Relaxed structures: Pnma PtSi(011) on I41/amd Sn(101)

3 cells of PtSi(011) on 6 of Sn(101), with [11-1] along [1-1-1]; the film is strained by +0.6% and −0.9% in the plane and +0.2% along its normal. The learned potential PET-MAD placed the film on the substrate, for up to three pairs of terminations. DFT then relaxed up to 6 Å on each side of the interface, with the rest of the substrate held and the rest of the film rigid, and the same atoms of each slab alone.

The interface (48 Pt, 48 Si and 60 Sn atoms), relaxed in r2SCAN+rVV10:
156
Lattice="8.8473 0 0 1.7202 13.159 0 0 0 38.4" pbc="T T F"
Sn 4.533 3.974 6.913
Sn 8.956 3.974 6.913
Sn 5.106 8.36 6.913
Sn 9.53 8.36 6.913
Sn 5.679 12.746 6.913
Sn 10.103 12.746 6.913
Sn 1.719 1.502 7.518
Sn 6.142 1.502 7.518
Sn 2.292 5.889 7.518
Sn 6.716 5.889 7.518
Sn 2.865 10.275 7.518
Sn 7.289 10.275 7.518
Sn 3.417 2.998 9.581
Sn 7.841 2.998 9.581
Sn 3.991 7.385 9.581
Sn 8.414 7.385 9.581
Sn 4.564 11.771 9.581
Sn 8.988 11.771 9.581
Sn 0.641 0.561 10.246
Sn 5.065 0.561 10.246
Sn 1.215 4.948 10.246
Sn 5.638 4.948 10.246
Sn 1.788 9.334 10.246
Sn 6.212 9.334 10.246
Sn 2.294 2.013 12.375
Sn 6.717 2.013 12.375
Sn 2.867 6.4 12.375
Sn 7.291 6.4 12.375
Sn 3.44 10.786 12.375
Sn 7.864 10.786 12.375
Sn 4.505 3.955 13.074
Sn 8.929 3.955 13.074
Sn 5.079 8.341 13.074
Sn 9.502 8.341 13.074
Sn 5.652 12.727 13.074
Sn 10.076 12.727 13.074
Sn 1.171 1.121 15.119
Sn 1.714 5.503 15.145
Sn 6.267 5.555 15.112
Sn 2.318 9.765 15.133
Sn 5.62 1.073 15.223
Sn 6.701 9.808 15.151
Sn 3.357 3.042 15.7
Sn 7.79 3.032 15.803
Sn 8.912 11.702 15.786
Sn 4.528 11.828 15.758
Sn 3.963 7.29 15.941
Sn 8.478 7.493 16
Sn 4.449 0.224 17.895
Sn 0.636 4.403 17.901
Sn 5.738 8.897 17.898
Sn 3.068 10.274 18.042
Sn 10.498 12.863 18.042
Sn 4.412 3.915 18.298
Sn 6.677 5.834 18.322
Sn 9.461 8.499 18.703
Sn 7.756 10.959 18.691
Sn 1.922 1.735 18.795
Sn 6.839 2.13 18.813
Sn 2.908 6.489 18.953
Si 8.612 5.156 20.442
Si 6.349 8.065 20.419
Si 5.002 0.69 20.533
Si 2.973 3.637 20.575
Si 3.256 9.585 20.575
Si 9.954 12.389 20.572
Pt 8.626 7.497 21.217
Pt 4.167 7.449 21.293
Pt 0.706 3.069 21.379
Pt 7.755 11.802 21.377
Pt 5.132 3.058 21.457
Pt 6.43 5.708 21.497
Pt 3.313 11.841 21.502
Pt 2.872 1.274 21.581
Pt 7.269 1.284 21.581
Pt 1.965 5.631 21.608
Pt 5.457 9.994 21.72
Pt 9.97 10.056 21.726
Si 0.637 0.758 22.405
Si 7.37 3.617 22.353
Si 4.24 5.164 22.414
Si 1.998 7.921 22.407
Si 7.711 9.485 22.373
Si 5.561 12.325 22.389
Si 7.766 6.829 23.426
Si 1.115 4.05 23.522
Si 4.617 8.419 23.5
Si 8.151 12.815 23.534
Si 4.235 2.437 23.55
Si 2.419 11.204 23.589
Pt 6.454 1.931 24.392
Pt 2.039 1.955 24.376
Pt 1.126 6.314 24.371
Pt 5.583 6.34 24.37
Pt 4.643 10.701 24.431
Pt 9.065 10.707 24.43
Pt 7.767 4.491 24.634
Pt 6.883 8.891 24.639
Pt 4.231 0.099 24.657
Pt 8.678 0.144 24.665
Pt 3.373 4.524 24.674
Pt 2.424 8.854 24.676
Si 8.713 2.422 25.524
Si 5.578 3.996 25.536
Si 3.401 6.793 25.529
Si 9.067 8.346 25.527
Si 6.902 11.172 25.535
Si 3.756 12.761 25.539
Si 5.656 1.317 26.584
Si 2.485 2.849 26.59
Si 9.178 5.703 26.584
Si 6.007 7.235 26.59
Si 3.853 10.089 26.584
Si 9.53 11.621 26.59
Pt 3.451 0.786 27.461
Pt 7.844 0.753 27.46
Pt 2.519 5.139 27.46
Pt 6.973 5.172 27.461
Pt 6.041 9.525 27.46
Pt 1.649 9.558 27.461
Pt 4.747 3.333 27.739
Pt 9.18 3.325 27.738
Pt 3.855 7.711 27.738
Pt 8.27 7.719 27.739
Pt 2.945 12.105 27.739
Pt 7.378 12.098 27.738
Si 1.253 1.226 28.605
Si 6.972 2.835 28.605
Si 4.775 5.612 28.605
Si 1.647 7.221 28.605
Si 8.297 9.999 28.605
Si 5.169 11.608 28.605
Si 6.984 0.161 29.744
Si 3.844 1.751 29.741
Si 1.659 4.548 29.744
Si 7.366 6.138 29.741
Si 5.181 8.934 29.744
Si 2.042 10.524 29.741
Pt 8.265 4.011 30.478
Pt 3.901 4.075 30.485
Pt 2.941 8.397 30.478
Pt 7.424 8.461 30.485
Pt 2.099 12.848 30.485
Pt 6.463 12.783 30.478
Pt 1.641 2.24 30.72
Pt 6.064 2.241 30.723
Pt 5.163 6.626 30.72
Pt 9.587 6.628 30.723
Pt 4.262 11.014 30.723
Pt 8.686 11.013 30.72
Si 2.619 0.176 31.534
Si 8.261 1.679 31.539
Si 6.141 4.563 31.534
Si 2.936 6.065 31.539
Si 9.664 8.949 31.534
Si 6.459 10.451 31.539

The strained slab of Pnma PtSi(011) alone (48 Pt and 48 Si atoms), relaxed in r2SCAN+rVV10:
96
Lattice="8.8473 0 0 1.7202 13.159 0 0 0 24" pbc="T T F"
Si 5.092 0.719 6.423
Si 2.939 3.563 6.421
Si 8.614 5.105 6.423
Si 6.462 7.949 6.421
Si 3.289 9.491 6.423
Si 9.984 12.335 6.421
Pt 0.738 3.041 7.385
Pt 5.138 3.012 7.368
Pt 4.26 7.427 7.385
Pt 8.661 7.398 7.368
Pt 3.336 11.784 7.368
Pt 7.783 11.813 7.385
Pt 7.288 1.202 7.564
Pt 2.927 1.272 7.563
Pt 1.963 5.589 7.564
Pt 6.45 5.659 7.563
Pt 5.485 9.975 7.564
Pt 9.972 10.045 7.563
Si 0.687 0.722 8.267
Si 7.361 3.533 8.272
Si 4.21 5.108 8.267
Si 2.036 7.919 8.272
Si 7.732 9.494 8.267
Si 5.559 12.306 8.272
Si 4.204 2.425 9.446
Si 7.726 6.812 9.446
Si 2.401 11.198 9.446
Si 1.114 4.086 9.457
Si 4.636 8.473 9.457
Si 8.159 12.859 9.457
Pt 2.014 1.98 10.344
Pt 6.423 1.957 10.347
Pt 1.099 6.344 10.347
Pt 5.536 6.367 10.344
Pt 4.621 10.73 10.347
Pt 9.059 10.753 10.344
Pt 4.209 0.115 10.57
Pt 8.676 0.164 10.565
Pt 7.731 4.501 10.57
Pt 3.351 4.551 10.565
Pt 2.407 8.887 10.57
Pt 6.874 8.937 10.565
Si 8.689 2.436 11.451
Si 5.535 4.009 11.458
Si 3.364 6.822 11.451
Si 9.058 8.395 11.458
Si 6.887 11.209 11.451
Si 3.733 12.781 11.458
Si 5.617 1.349 12.513
Si 2.446 2.881 12.519
Si 9.14 5.736 12.513
Si 5.969 7.268 12.519
Si 3.815 10.122 12.513
Si 9.491 11.654 12.519
Pt 3.412 0.818 13.39
Pt 7.805 0.785 13.389
Pt 2.48 5.172 13.389
Pt 6.935 5.205 13.39
Pt 1.61 9.591 13.39
Pt 6.002 9.558 13.389
Pt 4.709 3.365 13.668
Pt 9.141 3.358 13.667
Pt 3.816 7.744 13.667
Pt 8.231 7.751 13.668
Pt 2.906 12.138 13.668
Pt 7.339 12.13 13.667
Si 1.214 1.259 14.533
Si 6.933 2.868 14.534
Si 4.736 5.645 14.533
Si 1.608 7.254 14.534
Si 8.259 10.031 14.533
Si 5.131 11.64 14.534
Si 6.945 0.194 15.672
Si 3.805 1.784 15.67
Si 1.62 4.58 15.672
Si 7.328 6.17 15.67
Si 5.143 8.966 15.672
Si 2.003 10.556 15.67
Pt 8.227 4.043 16.407
Pt 3.863 4.107 16.414
Pt 2.902 8.429 16.407
Pt 7.385 8.494 16.414
Pt 6.424 12.816 16.407
Pt 2.061 12.88 16.414
Pt 1.602 2.273 16.649
Pt 5.124 6.659 16.649
Pt 8.647 11.045 16.649
Pt 6.026 2.274 16.652
Pt 9.548 6.66 16.652
Pt 4.223 11.046 16.652
Si 2.58 0.209 17.463
Si 8.222 1.711 17.468
Si 6.102 4.595 17.463
Si 2.897 6.098 17.468
Si 9.625 8.982 17.463
Si 6.42 10.484 17.468
